Relaxed structures from a DFT study of Ti substituting for Si at the coincidence interface of Si-terminated CoSi2(111) with Ta-terminated WC-type TaN(0001)

They can include metastable forms and reference structures, such as a clean host or a free molecule. Learned potentials proposed many of the starting structures, and made any amorphous part.

A periodic cell (Co35N36Si69Ta48Ti), relaxed in r2SCAN with the first 45 atoms held:
189
Lattice="9.3964 3.255 0 -7.5171 6.51 0 -0.1639 0.9145 26.5371" pbc="T T T"
Si 1.687 0.742 0.128
Si -0.131 4.011 0.103
Si 3.576 4.045 0.129
Si 7.318 3.988 0.099
Si -3.946 4.058 0.101
Si -2.024 7.272 0.135
Si 1.707 7.274 0.096
N 1.868 2.199 21.622
N -0.972 2.737 21.575
N 6.531 3.838 21.599
N 3.727 4.382 21.619
N 0.939 4.903 21.608
N -1.88 5.462 21.583
N -4.708 6.033 21.604
N 5.61 6.568 21.572
N -2.832 8.194 21.626
N 2.803 7.103 21.67
N -0.011 7.632 21.677
N 1.852 9.805 21.669
Ta 0.573 3.221 23.025
Ta 5.259 4.99 23.018
Ta -3.072 6.56 23.031
Ta -2.212 3.837 23.082
Ta 8.086 4.396 23.073
Ta 2.438 5.461 23.113
Ta -0.325 5.97 23.085
Ta -5.94 7.055 23.11
Ta 4.397 7.661 23.074
Ta -1.253 8.77 23.114
Ta 3.425 2.756 23.169
Ta 1.547 8.18 23.328
Si 5.187 3.729 25.204
Si 1.699 3.808 25.207
Si 3.328 7.011 25.234
Si -0.369 7.232 25.238
Si -4.138 7.261 25.209
Si 1.672 10.322 25.232
Si -2.219 3.852 25.54
Co -0.35 2.758 25.626
Co -2.204 6.015 25.647
Co 5.301 6.028 25.629
Co -5.937 5.936 25.697
Co 1.456 6.027 25.702
Co -0.284 9.345 25.703
Co 3.421 2.764 26.134
Si -0.168 1.884 1.579
Si -5.797 5.138 1.587
Si -2.026 5.151 1.581
Si 1.71 5.152 1.592
Si 5.469 5.156 1.575
Si -0.155 8.411 1.591
Si 3.604 1.904 1.795
Co -3.904 4.072 2.345
Co 7.348 4.08 2.349
Co 1.687 0.794 2.38
Co -0.161 4.065 2.357
Co 3.599 4.105 2.389
Co -2.001 7.311 2.395
Co 1.721 7.329 2.357
Si 3.609 6.272 3.142
Si -2.034 2.996 3.17
Si 1.712 2.993 3.169
Si 5.492 3.003 3.187
Si -3.91 6.24 3.154
Si -0.132 6.234 3.183
Si 1.69 9.498 3.178
Si 1.718 0.867 4.686
Si -3.887 4.119 4.662
Si -0.149 4.135 4.678
Si 3.613 4.106 4.696
Si 7.361 4.14 4.666
Si -2.011 7.391 4.702
Si 1.721 7.39 4.676
Co -3.889 6.306 5.442
Co 3.621 6.289 5.415
Co -2.013 3.048 5.478
Co 1.715 3.031 5.462
Co 5.516 3.054 5.499
Co -0.146 6.316 5.492
Co 1.694 9.58 5.479
Si -5.786 5.215 6.096
Si 3.618 1.975 6.208
Si -2.017 5.226 6.249
Si 1.745 5.217 6.188
Si -0.15 1.984 6.307
Si 5.502 5.226 6.253
Si -0.149 8.483 6.308
Si -2.014 3.079 7.736
Si 1.72 3.101 7.744
Si 3.677 6.331 7.694
Si -3.809 6.4 7.734
Si 5.549 3.119 7.805
Si -0.169 6.348 7.788
Si 1.704 9.657 7.763
Co -5.733 5.301 8.337
Co 3.656 2.08 8.507
Co 1.786 5.261 8.482
Co -2.001 5.242 8.552
Co 5.52 5.306 8.604
Co -0.156 2.052 8.702
Co -0.115 8.531 8.721
Si 1.837 7.423 8.985
Si -5.749 7.453 9.063
Si 3.608 4.239 9.335
Si -3.979 4.305 9.285
Si 7.365 4.204 9.396
Si -0.028 4.295 9.36
Si -2.083 7.403 9.421
Ti -1.984 3.316 10.485
Si 3.533 8.637 10.59
Si 3.452 2.11 10.743
Si 1.632 5.456 10.776
Si 5.237 5.376 10.882
Si -0.509 8.775 10.922
Co 1.51 7.756 11.112
Co 1.414 1.097 11.244
Co -4.109 4.271 11.7
Co 3.422 4.463 11.846
Co 7.078 4.34 11.888
Co -2.336 7.624 11.887
Co -0.095 4.499 12.008
Si -0.409 2.263 12.246
Si 1.768 3.117 12.235
Si 5.181 3.264 12.249
Si -2.159 5.389 12.168
Si -4.422 6.534 12.201
Si 3.235 6.728 12.216
Si -0.106 6.816 12.201
Si 1.629 9.662 12.214
Ta 3.444 2.734 14.292
Ta -2.23 3.783 14.263
Ta 5.301 4.928 14.274
Ta 2.452 5.381 14.325
Ta -5.995 7.102 14.284
Ta 4.396 7.644 14.345
Ta 1.555 8.07 14.288
Ta -1.233 8.652 14.322
Ta 8.103 4.316 14.393
Ta -3.141 6.534 14.412
Ta 0.554 3.251 14.466
Ta -0.367 5.898 14.456
N 1.869 2.183 15.816
N -0.99 2.702 15.846
N 6.526 3.806 15.8
N 3.73 4.353 15.778
N -4.736 6.009 15.811
N 5.608 6.534 15.797
N 2.804 7.045 15.783
N -0.01 7.592 15.826
N -2.816 8.157 15.813
N 1.861 9.754 15.8
N 0.914 4.889 15.882
N -1.931 5.413 15.853
Ta 5.296 4.9 17.236
Ta 3.426 2.731 17.25
Ta 0.602 3.266 17.291
Ta -2.228 3.809 17.258
Ta 8.114 4.346 17.27
Ta 2.485 5.444 17.265
Ta -0.337 5.983 17.295
Ta -3.16 6.531 17.275
Ta -5.976 7.068 17.257
Ta 4.356 7.615 17.253
Ta 1.547 8.15 17.264
Ta -1.273 8.696 17.261
N 1.864 2.188 18.718
N -0.971 2.728 18.717
N 6.549 3.818 18.709
N 3.734 4.363 18.709
N 0.924 4.908 18.729
N -1.902 5.447 18.72
N -4.726 5.995 18.715
N 5.608 6.537 18.702
N 2.794 7.081 18.726
N -0.015 7.623 18.734
N -2.84 8.171 18.717
N 1.856 9.78 18.727
Ta 3.425 2.746 20.182
Ta 0.609 3.282 20.166
Ta -2.216 3.829 20.156
Ta 8.117 4.362 20.173
Ta 5.297 4.914 20.15
Ta 2.488 5.461 20.184
Ta -0.324 6.001 20.185
Ta -3.152 6.548 20.163
Ta -5.975 7.084 20.183
Ta 4.358 7.636 20.17
Ta 1.546 8.17 20.227
Ta -1.272 8.711 20.185

A periodic cell (Co35N36Si70Ta48), relaxed in r2SCAN with the first 45 atoms held:
189
Lattice="9.3964 3.255 0 -7.5171 6.51 0 -0.1639 0.9145 26.5371" pbc="T T T"
Si 1.687 0.742 0.128
Si -0.131 4.011 0.103
Si 3.576 4.045 0.129
Si 7.318 3.988 0.099
Si -3.946 4.058 0.101
Si -2.024 7.272 0.135
Si 1.707 7.274 0.096
N 1.868 2.199 21.622
N -0.972 2.737 21.575
N 6.531 3.838 21.599
N 3.727 4.382 21.619
N 0.939 4.903 21.608
N -1.88 5.462 21.583
N -4.708 6.033 21.604
N 5.61 6.568 21.572
N -2.832 8.194 21.626
N 2.803 7.103 21.67
N -0.011 7.632 21.677
N 1.852 9.805 21.669
Ta 0.573 3.221 23.025
Ta 5.259 4.99 23.018
Ta -3.072 6.56 23.031
Ta -2.212 3.837 23.082
Ta 8.086 4.396 23.073
Ta 2.438 5.461 23.113
Ta -0.325 5.97 23.085
Ta -5.94 7.055 23.11
Ta 4.397 7.661 23.074
Ta -1.253 8.77 23.114
Ta 3.425 2.756 23.169
Ta 1.547 8.18 23.328
Si 5.187 3.729 25.204
Si 1.699 3.808 25.207
Si 3.328 7.011 25.234
Si -0.369 7.232 25.238
Si -4.138 7.261 25.209
Si 1.672 10.322 25.232
Si -2.219 3.852 25.54
Co -0.35 2.758 25.626
Co -2.204 6.015 25.647
Co 5.301 6.028 25.629
Co -5.937 5.936 25.697
Co 1.456 6.027 25.702
Co -0.284 9.345 25.703
Co 3.421 2.764 26.134
Si -0.165 1.867 1.577
Si -5.803 5.122 1.583
Si -2.027 5.134 1.577
Si 1.708 5.135 1.585
Si 5.47 5.143 1.568
Si -0.16 8.394 1.585
Si 3.606 1.879 1.792
Co -3.909 4.057 2.34
Co 7.348 4.063 2.338
Co 1.709 7.306 2.348
Co 1.692 0.77 2.379
Co -0.159 4.046 2.351
Co 3.6 4.086 2.376
Co -2.002 7.286 2.392
Si 3.602 6.252 3.114
Si -2.037 2.976 3.152
Si 1.715 2.969 3.15
Si 5.492 2.977 3.161
Si -3.908 6.217 3.171
Si -0.139 6.207 3.189
Si 1.689 9.473 3.155
Si 1.734 0.821 4.684
Si -3.898 4.084 4.654
Si -0.148 4.09 4.672
Si 3.62 4.067 4.676
Si 7.367 4.1 4.652
Si -2.016 7.336 4.693
Si 1.696 7.345 4.662
Co -2.019 3.014 5.449
Co 1.733 2.993 5.433
Co 3.592 6.254 5.375
Co 1.702 9.527 5.442
Co 5.518 2.997 5.456
Co -3.876 6.253 5.478
Co -0.163 6.257 5.51
Si 3.602 8.426 6.1
Si -0.145 1.935 6.229
Si 3.631 1.931 6.207
Si 1.734 5.167 6.19
Si 5.485 5.182 6.166
Si -2.015 5.163 6.293
Si -0.145 8.436 6.27
Si 3.619 6.288 7.64
Si -2.026 3.005 7.716
Si 1.777 3.041 7.705
Si 5.547 3.052 7.749
Si 1.729 9.575 7.715
Si -3.784 6.33 7.775
Si -0.191 6.282 7.814
Co -5.718 5.228 8.354
Co -0.101 1.971 8.541
Co 3.69 2.014 8.514
Co 1.758 5.199 8.499
Co 5.434 5.232 8.461
Co -2 5.11 8.67
Co -0.114 8.482 8.655
Si 1.827 7.368 8.995
Si -5.728 7.406 9.057
Si 7.351 4.238 9.222
Si -0.05 4.137 9.263
Si -3.951 4.165 9.25
Si 3.595 4.188 9.308
Si -2.047 7.359 9.453
Si -5.778 5.381 10.601
Si 5.294 5.428 10.713
Si 3.534 2.153 10.766
Si 1.644 5.436 10.784
Si -0.417 8.844 10.838
Si -1.875 3.7 10.87
Co 1.582 7.767 11.128
Co 1.486 1.119 11.248
Co 7.218 4.615 11.488
Co -3.978 4.273 11.74
Co 3.541 4.467 11.825
Co -2.252 7.728 11.919
Si -0.324 2.304 12.227
Si 1.822 3.184 12.212
Si 5.434 3.4 12.245
Co -0.026 4.567 12.164
Si -4.355 6.584 12.2
Si 3.32 6.721 12.197
Si -0.038 6.911 12.24
Si 1.67 9.708 12.173
Si -2.081 5.54 12.318
Ta 3.458 2.75 14.275
Ta -2.224 3.812 14.308
Ta 8.085 4.332 14.349
Ta 5.316 4.933 14.298
Ta 2.462 5.399 14.308
Ta -5.99 7.118 14.275
Ta 1.554 8.101 14.279
Ta -3.154 6.556 14.446
Ta 4.396 7.65 14.363
Ta -1.255 8.652 14.383
Ta 0.56 3.265 14.472
Ta -0.36 5.931 14.48
N 1.877 2.197 15.811
N -0.986 2.712 15.844
N 6.528 3.815 15.808
N 3.732 4.367 15.777
N -4.743 6.019 15.825
N 5.61 6.552 15.815
N 2.807 7.06 15.783
N -0.004 7.608 15.846
N -2.818 8.174 15.841
N 1.855 9.775 15.78
N 0.917 4.903 15.881
N -1.925 5.425 15.872
Ta 5.297 4.911 17.245
Ta 3.425 2.743 17.255
Ta 0.605 3.276 17.292
Ta -2.225 3.818 17.27
Ta 8.116 4.357 17.264
Ta 2.487 5.455 17.264
Ta -0.332 5.994 17.307
Ta -3.16 6.542 17.29
Ta -5.977 7.08 17.256
Ta 4.354 7.626 17.261
Ta 1.549 8.163 17.265
Ta -1.271 8.708 17.28
N 1.865 2.196 18.72
N -0.968 2.734 18.718
N 6.552 3.827 18.714
N 3.734 4.371 18.711
N 0.927 4.915 18.731
N -1.901 5.454 18.728
N -4.728 6.002 18.719
N 5.608 6.544 18.707
N 2.794 7.088 18.727
N -0.011 7.631 18.741
N -2.841 8.179 18.725
N 1.856 9.789 18.725
Ta 3.425 2.75 20.185
Ta 0.61 3.285 20.167
Ta -2.215 3.832 20.16
Ta 8.118 4.366 20.174
Ta 5.298 4.918 20.153
Ta 2.489 5.465 20.186
Ta -0.323 6.004 20.19
Ta -3.152 6.552 20.169
Ta -5.976 7.088 20.184
Ta 4.358 7.64 20.174
Ta 1.547 8.174 20.229
Ta -1.271 8.715 20.19

A periodic cell (Co35N36Si69Ta48Ti), relaxed in r2SCAN with the first 45 atoms held:
189
Lattice="9.3964 3.255 0 -7.5171 6.51 0 -0.1639 0.9145 26.5371" pbc="T T T"
Si 1.687 0.742 0.128
Si -0.131 4.011 0.103
Si 3.576 4.045 0.129
Si 7.318 3.988 0.099
Si -3.946 4.058 0.101
Si -2.024 7.272 0.135
Si 1.707 7.274 0.096
N 1.868 2.199 21.622
N -0.972 2.737 21.575
N 6.531 3.838 21.599
N 3.727 4.382 21.619
N 0.939 4.903 21.608
N -1.88 5.462 21.583
N -4.708 6.033 21.604
N 5.61 6.568 21.572
N -2.832 8.194 21.626
N 2.803 7.103 21.67
N -0.011 7.632 21.677
N 1.852 9.805 21.669
Ta 0.573 3.221 23.025
Ta 5.259 4.99 23.018
Ta -3.072 6.56 23.031
Ta -2.212 3.837 23.082
Ta 8.086 4.396 23.073
Ta 2.438 5.461 23.113
Ta -0.325 5.97 23.085
Ta -5.94 7.055 23.11
Ta 4.397 7.661 23.074
Ta -1.253 8.77 23.114
Ta 3.425 2.756 23.169
Ta 1.547 8.18 23.328
Si 5.187 3.729 25.204
Si 1.699 3.808 25.207
Si 3.328 7.011 25.234
Si -0.369 7.232 25.238
Si -4.138 7.261 25.209
Si 1.672 10.322 25.232
Si -2.219 3.852 25.54
Co -0.35 2.758 25.626
Co -2.204 6.015 25.647
Co 5.301 6.028 25.629
Co -5.937 5.936 25.697
Co 1.456 6.027 25.702
Co -0.284 9.345 25.703
Co 3.421 2.764 26.134
Si -0.177 1.857 1.575
Si -5.811 5.114 1.584
Si -2.042 5.124 1.582
Si 1.697 5.125 1.587
Si 5.458 5.134 1.575
Si -0.165 8.386 1.589
Si 3.587 1.872 1.791
Co -3.924 4.044 2.346
Co -0.176 4.03 2.349
Co 7.338 4.052 2.346
Co 1.705 7.295 2.349
Co 1.675 0.763 2.378
Co 3.584 4.08 2.381
Co -2.015 7.28 2.387
Si -2.055 2.963 3.163
Si 1.696 2.959 3.156
Si 5.472 2.97 3.155
Si -3.927 6.206 3.161
Si -0.15 6.193 3.162
Si 3.59 6.241 3.151
Si 1.679 9.46 3.157
Si 1.702 0.803 4.682
Si -3.928 4.065 4.666
Si -0.18 4.063 4.671
Si 3.579 4.064 4.685
Si 7.339 4.08 4.668
Si -2.051 7.323 4.693
Si 1.696 7.318 4.669
Co 1.699 2.974 5.442
Co 5.467 2.993 5.442
Co 3.583 6.236 5.434
Co 1.692 9.497 5.442
Co -2.057 2.997 5.471
Co -3.923 6.238 5.452
Co -0.181 6.232 5.458
Si -0.183 1.903 6.218
Si 3.587 1.906 6.213
Si 1.704 5.149 6.203
Si 5.463 5.163 6.232
Si -0.18 8.412 6.212
Si 3.582 8.409 6.161
Si -2.052 5.159 6.271
Si 1.692 2.998 7.732
Si 5.464 3.034 7.729
Si 3.584 6.224 7.721
Si -3.884 6.281 7.739
Si 1.691 9.525 7.727
Si -2.084 3.033 7.768
Si -0.195 6.245 7.753
Co 3.634 8.403 8.439
Co -0.214 1.949 8.548
Co 3.615 1.966 8.526
Co 1.699 5.143 8.507
Co -0.209 8.441 8.52
Co -2.05 5.192 8.641
Co 5.442 5.181 8.567
Si -5.798 7.335 9.097
Si 1.715 7.337 9.1
Si 7.318 4.101 9.307
Si -3.887 4.085 9.371
Si -0.181 4.13 9.39
Si 3.559 4.112 9.352
Si -2.077 7.351 9.373
Si 3.687 8.409 10.685
Si 3.544 1.95 10.779
Si -0.208 1.974 10.79
Si 1.686 5.245 10.764
Si 5.409 5.203 10.834
Si -0.291 8.497 10.762
Ti -2.049 5.23 11.138
Co -5.879 7.338 11.3
Co 1.733 7.521 11.292
Co 7.24 4.032 11.72
Co 3.481 4.214 11.822
Co -3.899 3.98 11.922
Co -0.06 4.235 11.936
Co -2.178 7.426 11.922
Si 5.295 3.09 12.186
Si 3.458 6.439 12.207
Si 0.021 6.604 12.171
Si 1.751 9.6 12.234
Si -1.925 2.836 12.259
Si 1.726 2.841 12.25
Si -4.261 6.266 12.285
Ta 5.321 4.944 14.164
Ta 3.459 2.757 14.29
Ta 8.117 4.357 14.333
Ta 2.457 5.404 14.333
Ta -5.961 7.104 14.271
Ta 1.558 8.083 14.315
Ta -1.207 8.68 14.345
Ta 0.549 3.277 14.435
Ta -2.22 3.896 14.425
Ta -0.38 5.944 14.449
Ta -3.092 6.555 14.438
Ta 4.382 7.649 14.372
N 1.874 2.205 15.798
N 6.554 3.834 15.772
N 3.745 4.369 15.752
N -4.716 6.016 15.82
N 5.602 6.548 15.808
N 2.805 7.058 15.808
N -0.001 7.614 15.849
N -2.809 8.184 15.833
N 1.866 9.779 15.779
N -0.985 2.732 15.853
N 0.914 4.894 15.877
N -1.91 5.464 15.918
Ta 3.433 2.747 17.248
Ta 5.303 4.915 17.223
Ta 0.61 3.278 17.285
Ta -2.22 3.824 17.289
Ta 8.124 4.365 17.255
Ta 2.49 5.454 17.264
Ta -0.325 6.001 17.307
Ta -3.156 6.554 17.294
Ta -5.971 7.085 17.25
Ta 4.358 7.628 17.264
Ta 1.553 8.168 17.27
Ta -1.265 8.719 17.266
N 1.869 2.199 18.716
N -0.963 2.736 18.721
N 6.555 3.833 18.704
N 3.74 4.374 18.706
N 0.93 4.917 18.73
N -1.895 5.462 18.735
N -4.724 6.006 18.719
N 5.609 6.543 18.708
N 2.796 7.09 18.731
N -0.01 7.637 18.74
N -2.836 8.186 18.724
N 1.86 9.794 18.724
Ta 5.3 4.919 20.148
Ta 3.427 2.752 20.182
Ta 0.612 3.287 20.165
Ta -2.213 3.834 20.162
Ta 8.119 4.368 20.171
Ta 2.491 5.466 20.185
Ta -0.321 6.007 20.19
Ta -3.15 6.555 20.169
Ta -5.974 7.09 20.182
Ta 4.36 7.642 20.173
Ta 1.548 8.177 20.228
Ta -1.27 8.718 20.186

A periodic cell (Co35N36Si69Ta48Ti), relaxed in r2SCAN with the first 45 atoms held:
189
Lattice="9.3964 3.255 0 -7.5171 6.51 0 -0.1639 0.9145 26.5371" pbc="T T T"
Si 1.687 0.742 0.128
Si -0.131 4.011 0.103
Si 3.576 4.045 0.129
Si 7.318 3.988 0.099
Si -3.946 4.058 0.101
Si -2.024 7.272 0.135
Si 1.707 7.274 0.096
N 1.868 2.199 21.622
N -0.972 2.737 21.575
N 6.531 3.838 21.599
N 3.727 4.382 21.619
N 0.939 4.903 21.608
N -1.88 5.462 21.583
N -4.708 6.033 21.604
N 5.61 6.568 21.572
N -2.832 8.194 21.626
N 2.803 7.103 21.67
N -0.011 7.632 21.677
N 1.852 9.805 21.669
Ta 0.573 3.221 23.025
Ta 5.259 4.99 23.018
Ta -3.072 6.56 23.031
Ta -2.212 3.837 23.082
Ta 8.086 4.396 23.073
Ta 2.438 5.461 23.113
Ta -0.325 5.97 23.085
Ta -5.94 7.055 23.11
Ta 4.397 7.661 23.074
Ta -1.253 8.77 23.114
Ta 3.425 2.756 23.169
Ta 1.547 8.18 23.328
Si 5.187 3.729 25.204
Si 1.699 3.808 25.207
Si 3.328 7.011 25.234
Si -0.369 7.232 25.238
Si -4.138 7.261 25.209
Si 1.672 10.322 25.232
Si -2.219 3.852 25.54
Co -0.35 2.758 25.626
Co -2.204 6.015 25.647
Co 5.301 6.028 25.629
Co -5.937 5.936 25.697
Co 1.456 6.027 25.702
Co -0.284 9.345 25.703
Co 3.421 2.764 26.134
Si -0.161 1.757 1.577
Si -2.017 5.023 1.584
Si 1.722 5.024 1.591
Si 5.483 5.034 1.577
Si -0.139 8.28 1.587
Si 3.602 8.274 1.587
Si 3.617 1.731 1.796
Co -3.912 3.931 2.347
Co 7.361 3.926 2.347
Co -0.142 3.91 2.35
Co 3.62 3.953 2.377
Co -5.825 7.158 2.387
Co -1.977 7.154 2.399
Co 1.736 7.174 2.365
Si -2.032 2.832 3.127
Si 1.74 2.826 3.174
Si 5.506 2.822 3.176
Si -3.897 6.071 3.166
Si -0.112 6.052 3.189
Si 3.622 6.096 3.179
Si 1.709 9.319 3.166
Si -3.898 3.828 4.667
Si -0.106 3.818 4.665
Si 3.657 3.816 4.687
Si 7.383 3.806 4.664
Si -5.76 7.073 4.688
Si -1.972 7.052 4.704
Si 1.765 7.066 4.687
Co -2.02 2.727 5.403
Co 1.807 2.73 5.471
Co 5.522 2.701 5.478
Co -3.874 5.998 5.457
Co -0.082 5.956 5.495
Co 3.639 5.957 5.495
Co 1.75 9.222 5.467
Si -0.119 1.657 6.084
Si -1.992 4.874 6.183
Si 5.522 4.866 6.24
Si 3.654 8.133 6.202
Si 3.666 1.609 6.302
Si 1.783 4.865 6.3
Si -0.114 8.112 6.254
Si -2.015 2.569 7.687
Si 5.534 2.619 7.735
Si -3.832 5.881 7.742
Si 1.847 2.611 7.752
Si 3.661 5.808 7.805
Si -0.078 5.883 7.79
Si 1.785 8.997 7.756
Co -0.086 1.45 8.323
Co -1.998 4.725 8.477
Co 3.709 7.954 8.502
Co 5.561 4.735 8.589
Co -0.129 8.014 8.557
Co 1.791 4.734 8.704
Co -3.798 8.015 8.695
Si -0.149 3.599 8.987
Si -5.726 6.908 9.058
Si -3.793 3.656 9.336
Si 7.554 3.685 9.266
Si 3.698 3.676 9.391
Si -1.925 6.76 9.376
Si 1.788 6.984 9.418
Ti 5.702 2.423 10.49
Si 0.037 1.471 10.584
Si 3.812 8.062 10.741
Si -1.767 4.708 10.774
Si 2.168 4.895 10.918
Si 5.745 4.893 10.866
Co 0.276 3.652 11.123
Co -5.452 7.061 11.248
Co 7.583 3.752 11.664
Co -3.524 3.641 11.839
Co 3.929 3.789 11.902
Co 2.094 7.048 11.883
Co -1.738 6.678 11.992
Si 1.873 2.587 12.211
Si -1.473 2.658 12.215
Si 0.279 5.529 12.197
Si -3.882 5.738 12.236
Si 3.952 5.969 12.248
Si -3.516 8.044 12.241
Si 0.065 8.015 12.164
Si 2.161 9.399 12.206
Ta 0.513 3.396 14.282
Ta -2.262 3.956 14.331
Ta 8.126 4.395 14.332
Ta 5.321 4.972 14.272
Ta 2.419 5.516 14.314
Ta -5.94 7.164 14.283
Ta 4.352 7.687 14.292
Ta -1.302 8.811 14.268
Ta 3.388 2.857 14.397
Ta 1.542 8.223 14.417
Ta -0.407 6.141 14.461
Ta -3.149 6.672 14.465
N 1.824 2.274 15.797
N -0.997 2.809 15.776
N 6.555 3.894 15.796
N 3.736 4.466 15.8
N 0.887 4.979 15.82
N -4.737 6.056 15.816
N 5.602 6.61 15.778
N 2.777 7.125 15.815
N -2.858 8.272 15.85
N 1.874 9.859 15.811
N -1.919 5.528 15.884
N -0.037 7.731 15.858
Ta 0.588 3.339 17.245
Ta 8.115 4.426 17.25
Ta 5.293 4.972 17.236
Ta 4.35 7.679 17.249
Ta 3.408 2.809 17.272
Ta -2.227 3.881 17.256
Ta 2.472 5.511 17.259
Ta -0.345 6.058 17.296
Ta -3.168 6.602 17.292
Ta -5.986 7.139 17.256
Ta 1.538 8.226 17.292
Ta -1.283 8.778 17.268
N 1.85 2.24 18.713
N -0.97 2.78 18.703
N 6.549 3.873 18.705
N 3.727 4.418 18.713
N 0.915 4.953 18.717
N -1.905 5.495 18.725
N -4.733 6.04 18.715
N 5.605 6.585 18.7
N 2.79 7.126 18.729
N -0.022 7.674 18.743
N -2.846 8.222 18.727
N 1.852 9.836 18.73
Ta 3.42 2.772 20.186
Ta 0.605 3.309 20.156
Ta -2.217 3.854 20.153
Ta 8.114 4.39 20.168
Ta 5.295 4.941 20.15
Ta 2.484 5.486 20.184
Ta -0.327 6.026 20.186
Ta -3.155 6.574 20.168
Ta -5.979 7.11 20.183
Ta 4.357 7.661 20.171
Ta 1.543 8.196 20.232
Ta -1.276 8.738 20.188

A periodic cell (Co35N36Si70Ta48), relaxed in r2SCAN with the first 45 atoms held:
189
Lattice="9.3964 3.255 0 -7.5171 6.51 0 -0.1639 0.9145 26.5371" pbc="T T T"
Si 1.687 0.742 0.128
Si -0.131 4.011 0.103
Si 3.576 4.045 0.129
Si 7.318 3.988 0.099
Si -3.946 4.058 0.101
Si -2.024 7.272 0.135
Si 1.707 7.274 0.096
N 1.868 2.199 21.622
N -0.972 2.737 21.575
N 6.531 3.838 21.599
N 3.727 4.382 21.619
N 0.939 4.903 21.608
N -1.88 5.462 21.583
N -4.708 6.033 21.604
N 5.61 6.568 21.572
N -2.832 8.194 21.626
N 2.803 7.103 21.67
N -0.011 7.632 21.677
N 1.852 9.805 21.669
Ta 0.573 3.221 23.025
Ta 5.259 4.99 23.018
Ta -3.072 6.56 23.031
Ta -2.212 3.837 23.082
Ta 8.086 4.396 23.073
Ta 2.438 5.461 23.113
Ta -0.325 5.97 23.085
Ta -5.94 7.055 23.11
Ta 4.397 7.661 23.074
Ta -1.253 8.77 23.114
Ta 3.425 2.756 23.169
Ta 1.547 8.18 23.328
Si 5.187 3.729 25.204
Si 1.699 3.808 25.207
Si 3.328 7.011 25.234
Si -0.369 7.232 25.238
Si -4.138 7.261 25.209
Si 1.672 10.322 25.232
Si -2.219 3.852 25.54
Co -0.35 2.758 25.626
Co -2.204 6.015 25.647
Co 5.301 6.028 25.629
Co -5.937 5.936 25.697
Co 1.456 6.027 25.702
Co -0.284 9.345 25.703
Co 3.421 2.764 26.134
Si -0.161 1.786 1.57
Si -2.02 5.054 1.571
Si 1.719 5.053 1.58
Si 5.484 5.058 1.567
Si -0.15 8.309 1.584
Si 3.596 8.299 1.58
Si 3.606 1.763 1.794
Co -3.906 3.962 2.329
Co -0.146 3.952 2.337
Co 7.363 3.961 2.34
Co 1.721 7.206 2.35
Co 1.684 0.672 2.381
Co 3.618 3.983 2.364
Co -1.994 7.185 2.388
Si -2.027 2.871 3.107
Si 1.729 2.861 3.135
Si 3.614 6.143 3.115
Si 5.505 2.859 3.16
Si -3.908 6.101 3.16
Si -0.128 6.095 3.175
Si 1.701 9.35 3.172
Si -3.888 3.897 4.638
Si -0.115 3.897 4.645
Si 3.649 3.866 4.668
Si 7.384 3.872 4.651
Si -5.784 7.109 4.68
Si -2.007 7.119 4.688
Si 1.74 7.132 4.66
Co -2.002 2.807 5.378
Co 1.777 2.777 5.411
Co 3.637 6.043 5.389
Co 5.528 2.761 5.455
Co -3.89 6.046 5.455
Co -0.129 6.052 5.486
Co 1.723 9.27 5.482
Si -0.128 1.71 6.101
Si 1.767 4.948 6.149
Si 5.528 4.959 6.135
Si 3.644 1.681 6.237
Si -2.005 4.946 6.211
Si 3.629 8.187 6.198
Si -0.128 8.182 6.297
Si -1.972 2.727 7.659
Si 1.779 2.729 7.672
Si 5.543 2.716 7.707
Si -3.881 5.949 7.728
Si 3.664 5.972 7.671
Si -0.128 5.995 7.786
Si 1.765 9.129 7.769
Co -0.095 1.599 8.366
Co 1.78 4.917 8.436
Co 5.567 4.908 8.422
Co -2.025 4.84 8.548
Co 3.672 8.056 8.525
Co 3.662 1.616 8.564
Co -0.143 8.146 8.688
Si 3.69 3.816 9.014
Si -0.088 3.755 9.118
Si 7.45 3.827 9.148
Si -5.744 7.018 9.055
Si -2.001 6.947 9.203
Si -3.84 3.702 9.342
Si 1.78 7.004 9.425
Si -0.027 1.39 10.617
Si 1.923 4.656 10.638
Si 5.614 4.631 10.692
Si -1.933 4.662 10.826
Si 3.777 7.934 10.773
Si -1.697 8.54 10.929
Co 3.765 3.242 11.16
Co -0.039 3.519 11.334
Co -5.477 6.956 11.256
Co 7.521 3.459 11.48
Co 5.537 6.634 11.849
Co 2.162 6.825 11.926
Si -1.843 2.374 12.132
Si 1.753 2.486 12.176
Si 3.778 5.249 12.228
Si -3.867 5.556 12.237
Co -1.745 6.497 12.239
Si 2.143 9.257 12.178
Si 0.373 5.371 12.299
Si 0.136 7.804 12.296
Si -3.603 7.864 12.277
Ta 3.401 2.874 14.319
Ta 0.542 3.36 14.305
Ta -2.242 3.908 14.268
Ta 8.108 4.37 14.349
Ta 5.312 4.972 14.326
Ta -5.95 7.133 14.279
Ta 4.335 7.643 14.294
Ta -1.284 8.776 14.317
Ta 2.411 5.532 14.411
Ta 1.568 8.199 14.45
Ta -0.388 6.109 14.504
Ta -3.162 6.638 14.491
N 1.845 2.257 15.777
N -0.998 2.779 15.777
N 6.562 3.875 15.823
N 3.736 4.447 15.813
N -4.74 6.026 15.819
N 5.611 6.594 15.78
N -2.857 8.253 15.845
N 1.878 9.845 15.827
N 0.889 4.955 15.863
N -1.919 5.501 15.876
N 2.784 7.112 15.867
N -0.041 7.71 15.883
Ta 3.413 2.792 17.263
Ta 0.593 3.32 17.253
Ta -2.224 3.863 17.25
Ta 8.12 4.411 17.26
Ta 5.297 4.956 17.252
Ta 2.475 5.495 17.292
Ta -0.346 6.039 17.315
Ta -3.167 6.584 17.296
Ta -5.979 7.125 17.258
Ta 4.356 7.665 17.263
Ta 1.541 8.213 17.312
Ta -1.284 8.763 17.284
N 1.854 2.23 18.713
N -0.969 2.769 18.706
N 6.552 3.862 18.715
N 3.73 4.401 18.722
N 0.915 4.939 18.731
N -1.906 5.481 18.728
N -4.731 6.03 18.721
N 5.61 6.576 18.706
N 2.793 7.118 18.744
N -2.847 8.211 18.729
N 1.856 9.827 18.737
N -0.022 7.664 18.754
Ta 3.421 2.766 20.187
Ta 0.606 3.302 20.16
Ta -2.216 3.848 20.155
Ta 8.116 4.385 20.173
Ta 5.296 4.936 20.156
Ta 2.485 5.48 20.193
Ta -0.326 6.02 20.192
Ta -3.154 6.568 20.171
Ta -5.977 7.105 20.185
Ta 4.359 7.656 20.177
Ta 1.544 8.191 20.24
Ta -1.275 8.732 20.194
